Relaxed structures from a DFT study of Ag on Cu's site at the 1/2⟨110⟩ edge dislocation in Cu (Fm-3m)

They can include metastable forms and reference structures, such as a clean host or a free molecule. Learned potentials proposed many of the starting structures, and made any amorphous part.

The host alone in the dipole's cell (Cu744), relaxed in PBEsol:
744
Lattice="39.2928 0 0 0.0652 24.6673 2.1821 0 0 8.7284" pbc="T T T"
Cu 5.089 1.185 0.643
Cu 7.713 1.241 0.63
Cu 12.999 1.242 0.629
Cu 15.63 1.194 0.639
Cu 10.354 1.254 0.627
Cu 18.799 7.198 0.646
Cu 31.32 0.75 0.717
Cu 26.095 0.787 0.714
Cu 28.706 0.751 0.716
Cu 33.928 0.782 0.716
Cu 23.486 0.863 0.704
Cu 36.534 0.855 0.705
Cu 20.872 0.974 0.684
Cu 39.145 0.963 0.686
Cu 2.47 1.083 0.664
Cu 18.251 1.096 0.66
Cu 4.413 7.314 0.706
Cu 16.393 7.328 0.745
Cu 6.801 7.376 0.841
Cu 14.007 7.36 0.882
Cu 9.194 7.347 0.951
Cu 11.606 7.336 0.968
Cu 11.69 3.262 1.247
Cu 1.09 3.043 1.344
Cu 19.637 3.057 1.338
Cu 3.714 3.163 1.313
Cu 6.355 3.248 1.277
Cu 14.358 3.248 1.267
Cu 17.007 3.177 1.303
Cu 9.016 3.266 1.251
Cu 25.07 9.005 1.345
Cu 27.552 8.967 1.328
Cu 30.038 8.954 1.322
Cu 32.524 8.962 1.328
Cu 35.008 8.998 1.342
Cu 27.433 2.8 1.384
Cu 30.016 2.782 1.385
Cu 32.599 2.797 1.386
Cu 35.184 2.846 1.381
Cu 22.25 2.94 1.364
Cu 24.846 2.852 1.379
Cu 37.776 2.931 1.367
Cu 22.6 9.085 1.366
Cu 37.483 9.075 1.359
Cu 0.648 9.191 1.385
Cu 20.146 9.207 1.397
Cu 3.089 9.328 1.43
Cu 17.708 9.346 1.448
Cu 25.18 15.216 1.362
Cu 34.923 15.206 1.37
Cu 22.742 15.31 1.433
Cu 37.361 15.303 1.44
Cu 5.526 9.432 1.498
Cu 15.269 9.433 1.52
Cu 0.508 15.44 1.487
Cu 20.303 15.45 1.482
Cu 2.964 15.559 1.514
Cu 5.437 15.64 1.531
Cu 15.375 15.644 1.532
Cu 17.848 15.568 1.511
Cu 7.921 15.68 1.546
Cu 12.893 15.679 1.548
Cu 10.399 9.442 1.607
Cu 12.832 9.444 1.587
Cu 7.966 9.455 1.571
Cu 10.407 15.689 1.554
Cu 10.356 5.27 1.825
Cu 13.034 5.269 1.841
Cu 4.961 5.233 1.935
Cu 15.742 5.239 1.909
Cu 7.671 5.276 1.856
Cu 28.846 17.306 1.912
Cu 31.258 17.299 1.918
Cu 21.044 5.02 2.031
Cu 38.989 5.01 2.039
Cu 2.3 5.124 2.001
Cu 18.425 5.138 1.986
Cu 26.448 17.282 2.005
Cu 33.654 17.268 2.021
Cu 28.745 4.832 2.072
Cu 31.298 4.831 2.073
Cu 23.625 4.925 2.056
Cu 26.189 4.862 2.068
Cu 33.852 4.858 2.071
Cu 36.414 4.918 2.061
Cu 28.811 11.034 2.053
Cu 31.277 11.031 2.054
Cu 33.744 11.046 2.075
Cu 23.883 11.112 2.106
Cu 26.346 11.054 2.075
Cu 36.209 11.102 2.103
Cu 21.428 11.22 2.137
Cu 38.664 11.208 2.132
Cu 24.061 17.325 2.143
Cu 1.818 11.341 2.164
Cu 18.982 11.357 2.171
Cu 4.266 11.46 2.203
Cu 6.72 11.522 2.248
Cu 16.533 11.468 2.212
Cu 36.041 17.319 2.158
Cu 21.651 17.459 2.235
Cu 38.456 17.452 2.243
Cu 27.432 23.405 2.246
Cu 30.076 23.39 2.249
Cu 32.718 23.4 2.246
Cu 24.803 23.458 2.235
Cu 35.344 23.451 2.234
Cu 37.963 23.55 2.213
Cu 22.181 23.559 2.213
Cu 1.288 23.669 2.191
Cu 19.561 23.681 2.189
Cu 3.9 23.779 2.172
Cu 16.947 23.79 2.17
Cu 6.506 23.856 2.16
Cu 9.114 23.893 2.159
Cu 11.727 23.894 2.159
Cu 14.338 23.862 2.16
Cu 9.175 11.532 2.285
Cu 11.625 11.528 2.291
Cu 14.078 11.518 2.26
Cu 1.626 17.575 2.27
Cu 19.193 17.586 2.266
Cu 4.123 17.67 2.273
Cu 6.636 17.729 2.274
Cu 14.188 17.732 2.275
Cu 16.699 17.677 2.273
Cu 9.154 17.755 2.277
Cu 11.672 17.755 2.277
Cu 3.779 1.138 2.835
Cu 6.399 1.22 2.817
Cu 14.316 1.224 2.814
Cu 16.941 1.15 2.831
Cu 9.031 1.251 2.809
Cu 11.678 1.251 2.809
Cu 24.998 6.94 2.784
Cu 27.512 6.899 2.781
Cu 30.029 6.886 2.78
Cu 32.547 6.896 2.782
Cu 35.064 6.934 2.784
Cu 22.495 7.017 2.787
Cu 37.572 7.008 2.784
Cu 0.765 7.115 2.793
Cu 20.02 7.13 2.805
Cu 3.209 7.248 2.841
Cu 25.143 13.148 2.826
Cu 27.597 13.119 2.782
Cu 30.048 13.114 2.764
Cu 32.5 13.112 2.784
Cu 34.956 13.139 2.828
Cu 30.013 0.746 2.898
Cu 24.791 0.82 2.893
Cu 27.4 0.765 2.898
Cu 32.625 0.761 2.899
Cu 35.231 0.814 2.894
Cu 22.18 0.915 2.877
Cu 37.838 0.906 2.879
Cu 1.16 1.023 2.858
Cu 19.562 1.036 2.854
Cu 17.591 7.269 2.869
Cu 22.69 13.236 2.871
Cu 37.408 13.226 2.871
Cu 0.561 13.357 2.907
Cu 20.244 13.369 2.907
Cu 3.01 13.484 2.937
Cu 17.794 13.494 2.939
Cu 5.608 7.36 2.953
Cu 15.199 7.36 2.996
Cu 5.47 13.57 2.966
Cu 7.936 13.607 2.993
Cu 10.403 13.613 3.007
Cu 12.869 13.604 2.997
Cu 15.334 13.572 2.97
Cu 0.148 19.568 3.039
Cu 20.692 19.578 3.042
Cu 2.738 19.674 3.008
Cu 18.099 19.685 3.009
Cu 5.306 19.754 2.991
Cu 7.864 19.8 2.985
Cu 10.418 19.815 2.985
Cu 12.971 19.803 2.987
Cu 15.529 19.761 2.993
Cu 12.81 7.347 3.118
Cu 7.995 7.365 3.088
Cu 23.334 19.458 3.099
Cu 36.807 19.45 3.092
Cu 10.399 7.336 3.155
Cu 26.039 19.384 3.182
Cu 28.735 19.375 3.229
Cu 31.409 19.37 3.226
Cu 34.108 19.375 3.173
Cu 7.683 3.263 3.444
Cu 10.353 3.264 3.428
Cu 13.026 3.259 3.437
Cu 20.946 2.996 3.534
Cu 39.077 2.984 3.539
Cu 2.4 3.104 3.512
Cu 18.324 3.12 3.504
Cu 5.032 3.214 3.477
Cu 15.685 3.222 3.466
Cu 23.833 9.04 3.537
Cu 26.31 8.982 3.518
Cu 28.795 8.958 3.506
Cu 31.281 8.956 3.506
Cu 33.767 8.975 3.517
Cu 36.248 9.031 3.533
Cu 26.4 15.2 3.507
Cu 28.835 15.202 3.456
Cu 31.267 15.197 3.458
Cu 33.703 15.19 3.514
Cu 26.14 2.821 3.565
Cu 28.725 2.787 3.567
Cu 31.308 2.786 3.568
Cu 33.891 2.817 3.567
Cu 23.549 2.892 3.555
Cu 36.479 2.884 3.558
Cu 21.371 9.142 3.562
Cu 38.714 9.129 3.553
Cu 1.87 9.259 3.587
Cu 18.926 9.278 3.601
Cu 4.307 9.389 3.643
Cu 36.143 15.245 3.59
Cu 23.96 15.253 3.582
Cu 21.523 15.38 3.643
Cu 38.58 15.371 3.648
Cu 14.05 9.445 3.74
Cu 16.489 9.4 3.664
Cu 6.747 9.452 3.719
Cu 1.734 15.504 3.684
Cu 19.077 15.514 3.68
Cu 4.199 15.605 3.705
Cu 16.613 15.612 3.704
Cu 6.678 15.665 3.721
Cu 9.164 15.687 3.733
Cu 11.65 15.687 3.735
Cu 14.135 15.666 3.723
Cu 22.107 21.536 3.732
Cu 38.032 21.528 3.731
Cu 1.356 21.648 3.703
Cu 19.487 21.659 3.703
Cu 3.956 21.751 3.683
Cu 6.545 21.822 3.673
Cu 14.296 21.827 3.674
Cu 16.886 21.761 3.683
Cu 9.128 21.857 3.671
Cu 11.711 21.858 3.672
Cu 9.183 9.448 3.778
Cu 11.615 9.441 3.786
Cu 24.745 21.429 3.769
Cu 27.402 21.386 3.801
Cu 30.075 21.381 3.812
Cu 32.746 21.379 3.798
Cu 35.398 21.422 3.766
Cu 9.018 5.274 4.016
Cu 11.693 5.269 4.009
Cu 17.093 5.196 4.133
Cu 6.315 5.265 4.074
Cu 14.385 5.262 4.051
Cu 27.644 17.294 4.13
Cu 30.053 17.308 4.084
Cu 32.459 17.282 4.142
Cu 24.909 4.889 4.246
Cu 35.132 4.884 4.25
Cu 22.337 4.968 4.228
Cu 37.699 4.96 4.234
Cu 0.993 5.065 4.204
Cu 19.741 5.077 4.194
Cu 3.622 5.183 4.154
Cu 27.578 11.041 4.244
Cu 30.044 11.031 4.232
Cu 32.511 11.035 4.245
Cu 27.468 4.844 4.253
Cu 30.021 4.828 4.255
Cu 32.574 4.841 4.255
Cu 25.113 11.077 4.273
Cu 34.977 11.068 4.271
Cu 37.438 11.149 4.3
Cu 22.654 11.16 4.304
Cu 0.595 11.273 4.329
Cu 20.205 11.288 4.336
Cu 25.255 17.288 4.257
Cu 34.846 17.278 4.274
Cu 5.203 23.823 4.347
Cu 15.642 23.831 4.346
Cu 7.809 23.879 4.341
Cu 10.42 23.897 4.341
Cu 13.033 23.882 4.342
Cu 3.041 11.406 4.365
Cu 17.758 11.419 4.373
Cu 5.492 11.499 4.407
Cu 15.305 11.501 4.418
Cu 22.862 17.388 4.38
Cu 37.243 17.383 4.391
Cu 0.389 17.517 4.444
Cu 20.428 17.526 4.438
Cu 26.115 23.425 4.424
Cu 28.752 23.394 4.43
Cu 31.399 23.392 4.43
Cu 34.033 23.419 4.424
Cu 23.492 23.503 4.407
Cu 36.653 23.496 4.406
Cu 20.87 23.62 4.383
Cu 39.272 23.609 4.384
Cu 2.595 23.727 4.363
Cu 18.253 23.739 4.361
Cu 7.948 11.531 4.452
Cu 10.4 11.53 4.475
Cu 12.851 11.526 4.461
Cu 2.872 17.627 4.455
Cu 17.95 17.636 4.453
Cu 5.379 17.704 4.455
Cu 7.895 17.746 4.457
Cu 12.93 17.747 4.459
Cu 15.445 17.709 4.456
Cu 10.413 17.758 4.46
Cu 20.872 0.974 5.048
Cu 2.47 1.083 5.029
Cu 18.251 1.096 5.024
Cu 5.089 1.185 5.007
Cu 7.713 1.241 4.994
Cu 12.999 1.242 4.993
Cu 15.63 1.194 5.003
Cu 10.354 1.254 4.991
Cu 26.254 6.915 4.964
Cu 28.771 6.889 4.962
Cu 31.288 6.888 4.963
Cu 33.806 6.911 4.965
Cu 23.744 6.974 4.967
Cu 36.32 6.966 4.966
Cu 21.252 7.069 4.974
Cu 38.819 7.058 4.968
Cu 1.993 7.179 4.992
Cu 18.799 7.198 5.011
Cu 26.37 13.128 4.984
Cu 28.823 13.116 4.951
Cu 31.274 13.112 4.952
Cu 33.728 13.119 4.987
Cu 23.915 13.184 5.031
Cu 36.183 13.174 5.033
Cu 31.32 0.75 5.081
Cu 26.095 0.787 5.079
Cu 28.706 0.751 5.08
Cu 33.928 0.782 5.08
Cu 23.486 0.863 5.068
Cu 36.534 0.855 5.069
Cu 39.145 0.963 5.051
Cu 4.413 7.314 5.071
Cu 16.393 7.328 5.109
Cu 21.467 13.3 5.072
Cu 38.631 13.289 5.072
Cu 1.784 13.424 5.105
Cu 19.02 13.436 5.105
Cu 4.239 13.533 5.133
Cu 16.565 13.54 5.136
Cu 6.801 7.376 5.205
Cu 14.007 7.36 5.246
Cu 6.703 13.594 5.162
Cu 9.17 13.612 5.185
Cu 11.636 13.61 5.187
Cu 14.102 13.593 5.167
Cu 22.005 19.517 5.248
Cu 38.131 19.508 5.244
Cu 1.447 19.624 5.204
Cu 19.391 19.635 5.205
Cu 4.024 19.718 5.18
Cu 16.812 19.727 5.182
Cu 6.586 19.781 5.169
Cu 9.141 19.811 5.167
Cu 11.694 19.813 5.168
Cu 14.249 19.786 5.171
Cu 9.194 7.347 5.316
Cu 11.606 7.336 5.332
Cu 24.681 19.411 5.322
Cu 35.464 19.403 5.313
Cu 27.392 19.376 5.395
Cu 30.071 19.374 5.415
Cu 32.754 19.367 5.389
Cu 6.355 3.248 5.641
Cu 14.358 3.248 5.632
Cu 9.016 3.266 5.615
Cu 11.69 3.262 5.612
Cu 30.051 15.203 5.632
Cu 27.433 2.8 5.748
Cu 30.016 2.782 5.75
Cu 35.184 2.846 5.746
Cu 22.25 2.94 5.728
Cu 24.846 2.852 5.743
Cu 37.776 2.931 5.731
Cu 1.09 3.043 5.708
Cu 19.637 3.057 5.702
Cu 3.714 3.163 5.677
Cu 17.007 3.177 5.668
Cu 25.07 9.005 5.709
Cu 27.552 8.967 5.693
Cu 30.038 8.954 5.686
Cu 32.524 8.962 5.692
Cu 35.008 8.998 5.707
Cu 22.6 9.085 5.73
Cu 37.483 9.075 5.724
Cu 0.648 9.191 5.75
Cu 25.18 15.216 5.727
Cu 27.618 15.199 5.657
Cu 32.484 15.19 5.663
Cu 34.923 15.206 5.734
Cu 32.599 2.797 5.75
Cu 20.146 9.207 5.761
Cu 3.089 9.328 5.794
Cu 17.708 9.346 5.812
Cu 22.742 15.31 5.798
Cu 37.361 15.303 5.804
Cu 20.303 15.45 5.846
Cu 5.526 9.432 5.862
Cu 15.269 9.433 5.884
Cu 7.966 9.455 5.936
Cu 0.508 15.44 5.851
Cu 2.964 15.559 5.878
Cu 5.437 15.64 5.896
Cu 15.375 15.644 5.896
Cu 17.848 15.568 5.876
Cu 7.921 15.68 5.91
Cu 10.407 15.689 5.918
Cu 12.893 15.679 5.912
Cu 23.424 21.477 5.933
Cu 36.717 21.47 5.93
Cu 20.795 21.599 5.899
Cu 39.343 21.589 5.898
Cu 2.658 21.703 5.874
Cu 18.184 21.714 5.874
Cu 5.252 21.791 5.859
Cu 7.837 21.844 5.854
Cu 13.003 21.847 5.855
Cu 15.59 21.799 5.86
Cu 10.42 21.861 5.854
Cu 10.399 9.442 5.971
Cu 12.832 9.444 5.951
Cu 26.07 21.399 5.969
Cu 28.737 21.382 5.991
Cu 31.411 21.378 5.99
Cu 34.075 21.391 5.966
Cu 7.671 5.276 6.22
Cu 10.356 5.27 6.189
Cu 13.034 5.268 6.205
Cu 4.961 5.233 6.299
Cu 15.742 5.239 6.273
Cu 28.846 17.306 6.276
Cu 31.258 17.299 6.282
Cu 28.745 4.832 6.436
Cu 31.298 4.831 6.437
Cu 23.625 4.925 6.42
Cu 26.189 4.862 6.432
Cu 33.852 4.858 6.435
Cu 36.414 4.918 6.425
Cu 21.044 5.02 6.395
Cu 38.989 5.01 6.403
Cu 2.3 5.124 6.365
Cu 18.425 5.138 6.35
Cu 28.811 11.034 6.417
Cu 31.277 11.031 6.418
Cu 33.744 11.046 6.439
Cu 26.346 11.054 6.439
Cu 26.448 17.282 6.37
Cu 33.654 17.268 6.385
Cu 23.883 11.112 6.471
Cu 36.209 11.102 6.468
Cu 21.428 11.22 6.501
Cu 38.664 11.208 6.496
Cu 1.818 11.341 6.528
Cu 18.982 11.357 6.535
Cu 24.061 17.325 6.507
Cu 36.041 17.319 6.522
Cu 3.9 23.779 6.536
Cu 16.947 23.79 6.534
Cu 6.506 23.856 6.524
Cu 9.114 23.893 6.523
Cu 11.727 23.894 6.524
Cu 14.338 23.862 6.525
Cu 4.266 11.46 6.567
Cu 6.72 11.522 6.612
Cu 9.175 11.532 6.65
Cu 14.078 11.518 6.624
Cu 16.533 11.468 6.577
Cu 21.651 17.459 6.599
Cu 38.456 17.452 6.607
Cu 1.626 17.575 6.634
Cu 19.193 17.586 6.631
Cu 4.123 17.67 6.638
Cu 6.636 17.729 6.638
Cu 14.188 17.732 6.64
Cu 16.699 17.677 6.637
Cu 9.154 17.755 6.641
Cu 11.672 17.755 6.642
Cu 27.432 23.405 6.61
Cu 30.076 23.39 6.613
Cu 32.718 23.4 6.61
Cu 24.803 23.458 6.599
Cu 35.344 23.451 6.599
Cu 37.963 23.55 6.577
Cu 22.181 23.559 6.577
Cu 1.288 23.669 6.555
Cu 19.561 23.681 6.553
Cu 11.625 11.528 6.655
Cu 24.998 6.94 7.148
Cu 27.512 6.899 7.145
Cu 30.029 6.886 7.144
Cu 32.547 6.896 7.146
Cu 35.064 6.934 7.148
Cu 37.572 7.008 7.149
Cu 27.597 13.119 7.146
Cu 30.048 13.114 7.128
Cu 32.5 13.112 7.148
Cu 22.18 0.915 7.241
Cu 37.838 0.906 7.243
Cu 1.16 1.023 7.222
Cu 19.562 1.036 7.219
Cu 3.779 1.138 7.199
Cu 6.399 1.22 7.181
Cu 14.316 1.224 7.179
Cu 16.941 1.15 7.195
Cu 9.031 1.251 7.174
Cu 11.678 1.251 7.173
Cu 22.495 7.017 7.151
Cu 0.765 7.115 7.158
Cu 20.02 7.13 7.169
Cu 3.209 7.248 7.205
Cu 17.591 7.269 7.233
Cu 25.143 13.148 7.19
Cu 34.956 13.139 7.192
Cu 22.69 13.236 7.235
Cu 37.408 13.226 7.235
Cu 30.013 0.746 7.262
Cu 24.791 0.82 7.257
Cu 27.4 0.764 7.262
Cu 32.625 0.761 7.263
Cu 35.231 0.814 7.258
Cu 5.608 7.36 7.317
Cu 0.561 13.357 7.271
Cu 20.244 13.369 7.271
Cu 3.01 13.484 7.302
Cu 17.794 13.494 7.303
Cu 5.47 13.57 7.33
Cu 15.334 13.572 7.334
Cu 7.864 19.8 7.349
Cu 10.418 19.815 7.349
Cu 15.2 7.359 7.36
Cu 7.936 13.607 7.357
Cu 10.403 13.613 7.371
Cu 12.869 13.604 7.362
Cu 0.148 19.568 7.403
Cu 20.692 19.578 7.406
Cu 2.738 19.674 7.372
Cu 18.099 19.685 7.374
Cu 5.306 19.754 7.355
Cu 12.971 19.803 7.351
Cu 15.529 19.761 7.357
Cu 10.399 7.336 7.519
Cu 12.809 7.347 7.483
Cu 7.995 7.365 7.452
Cu 26.039 19.384 7.546
Cu 34.108 19.375 7.537
Cu 23.334 19.458 7.463
Cu 36.807 19.45 7.456
Cu 28.735 19.375 7.593
Cu 31.409 19.37 7.59
Cu 5.032 3.214 7.841
Cu 15.685 3.222 7.831
Cu 7.683 3.263 7.808
Cu 10.353 3.264 7.792
Cu 13.026 3.259 7.801
Cu 28.835 15.202 7.82
Cu 31.267 15.197 7.823
Cu 26.14 2.821 7.929
Cu 28.725 2.787 7.931
Cu 31.308 2.786 7.932
Cu 33.891 2.817 7.931
Cu 23.549 2.892 7.919
Cu 36.479 2.884 7.922
Cu 20.946 2.996 7.898
Cu 39.077 2.984 7.903
Cu 2.4 3.104 7.876
Cu 18.324 3.12 7.868
Cu 23.833 9.04 7.901
Cu 26.31 8.982 7.882
Cu 28.795 8.958 7.87
Cu 31.281 8.956 7.87
Cu 33.767 8.975 7.881
Cu 36.248 9.031 7.897
Cu 21.371 9.142 7.926
Cu 38.714 9.129 7.917
Cu 26.4 15.2 7.871
Cu 33.703 15.19 7.878
Cu 23.96 15.253 7.947
Cu 1.87 9.259 7.951
Cu 18.926 9.278 7.966
Cu 4.307 9.389 8.008
Cu 16.489 9.4 8.028
Cu 36.143 15.245 7.954
Cu 21.523 15.38 8.007
Cu 38.58 15.371 8.012
Cu 1.734 15.504 8.049
Cu 19.077 15.514 8.045
Cu 3.956 21.751 8.048
Cu 6.545 21.822 8.037
Cu 14.296 21.827 8.039
Cu 16.886 21.761 8.048
Cu 9.128 21.857 8.036
Cu 11.711 21.858 8.037
Cu 9.183 9.448 8.142
Cu 14.05 9.445 8.104
Cu 6.747 9.452 8.083
Cu 4.199 15.605 8.07
Cu 16.613 15.612 8.069
Cu 6.678 15.665 8.085
Cu 9.164 15.687 8.098
Cu 11.65 15.687 8.099
Cu 14.135 15.666 8.087
Cu 24.745 21.429 8.134
Cu 35.398 21.422 8.13
Cu 22.107 21.536 8.097
Cu 38.032 21.528 8.095
Cu 1.356 21.648 8.067
Cu 19.487 21.659 8.067
Cu 11.615 9.441 8.15
Cu 27.402 21.386 8.165
Cu 30.075 21.381 8.176
Cu 32.746 21.379 8.162
Cu 6.315 5.265 8.438
Cu 9.018 5.274 8.38
Cu 11.693 5.269 8.373
Cu 14.385 5.262 8.415
Cu 30.053 17.308 8.448
Cu 3.622 5.183 8.518
Cu 17.093 5.196 8.498
Cu 27.644 17.294 8.494
Cu 32.459 17.282 8.506
Cu 27.468 4.844 8.617
Cu 30.021 4.828 8.619
Cu 32.574 4.841 8.619
Cu 24.909 4.889 8.61
Cu 35.132 4.884 8.614
Cu 22.337 4.968 8.592
Cu 37.699 4.96 8.598
Cu 0.993 5.065 8.569
Cu 19.741 5.077 8.558
Cu 27.578 11.041 8.608
Cu 30.044 11.031 8.597
Cu 32.511 11.035 8.609
Cu 25.113 11.077 8.637
Cu 34.977 11.068 8.636
Cu 25.255 17.288 8.621
Cu 34.846 17.278 8.638
Cu 37.438 11.149 8.664
Cu 22.654 11.16 8.668
Cu 0.595 11.273 8.694
Cu 20.205 11.288 8.7
Cu 3.041 11.406 8.729
Cu 17.758 11.419 8.737
Cu 22.862 17.388 8.744
Cu 20.87 23.62 8.747
Cu 39.272 23.609 8.748
Cu 2.595 23.727 8.727
Cu 18.253 23.739 8.725
Cu 5.203 23.823 8.711
Cu 15.642 23.831 8.71
Cu 7.809 23.879 8.705
Cu 10.42 23.897 8.705
Cu 13.033 23.882 8.706
Cu 5.492 11.499 8.771
Cu 7.948 11.531 8.816
Cu 10.4 11.53 8.839
Cu 12.851 11.526 8.825
Cu 15.305 11.501 8.782
Cu 37.243 17.383 8.755
Cu 0.389 17.517 8.808
Cu 20.428 17.526 8.802
Cu 2.872 17.627 8.819
Cu 17.95 17.636 8.817
Cu 5.379 17.704 8.82
Cu 7.895 17.746 8.821
Cu 12.93 17.747 8.823
Cu 15.445 17.709 8.82
Cu 10.413 17.758 8.824
Cu 26.115 23.425 8.788
Cu 28.752 23.394 8.794
Cu 31.399 23.392 8.795
Cu 34.033 23.419 8.788
Cu 23.492 23.503 8.771
Cu 36.653 23.496 8.771
Cu 26.254 6.915 9.329
Cu 28.771 6.889 9.326
Cu 31.288 6.888 9.327
Cu 33.806 6.911 9.33
Cu 23.744 6.974 9.331
Cu 36.32 6.966 9.331
Cu 21.252 7.069 9.339
Cu 38.819 7.058 9.333
Cu 26.37 13.128 9.348
Cu 28.823 13.116 9.315
Cu 31.274 13.112 9.316
Cu 1.993 7.179 9.356
Cu 33.728 13.119 9.351
Cu 23.915 13.184 9.396
Cu 36.183 13.174 9.397
Cu 21.467 13.3 9.436
Cu 38.631 13.289 9.436
Cu 1.784 13.424 9.469
Cu 19.02 13.436 9.47
Cu 4.239 13.533 9.498
Cu 16.565 13.54 9.5
Cu 6.703 13.594 9.526
Cu 9.17 13.612 9.549
Cu 14.102 13.593 9.531
Cu 4.024 19.718 9.544
Cu 16.812 19.727 9.546
Cu 6.586 19.781 9.533
Cu 9.141 19.811 9.531
Cu 11.694 19.813 9.532
Cu 14.249 19.786 9.535
Cu 11.636 13.61 9.552
Cu 22.005 19.517 9.612
Cu 38.131 19.508 9.608
Cu 1.447 19.624 9.568
Cu 19.391 19.635 9.57
Cu 24.681 19.411 9.687
Cu 35.464 19.403 9.677
Cu 27.392 19.376 9.759
Cu 30.071 19.374 9.779
Cu 32.754 19.367 9.753
Cu 27.618 15.199 10.021
Cu 30.051 15.203 9.996
Cu 32.484 15.19 10.027
Cu 2.658 21.703 10.239
Cu 18.184 21.714 10.238
Cu 5.252 21.791 10.223
Cu 7.837 21.844 10.218
Cu 13.003 21.847 10.219
Cu 15.59 21.799 10.224
Cu 10.42 21.861 10.218
Cu 26.07 21.399 10.333
Cu 34.075 21.391 10.33
Cu 23.424 21.477 10.297
Cu 36.717 21.47 10.294
Cu 20.795 21.599 10.263
Cu 39.343 21.589 10.262
Cu 28.737 21.383 10.355
Cu 31.411 21.378 10.354
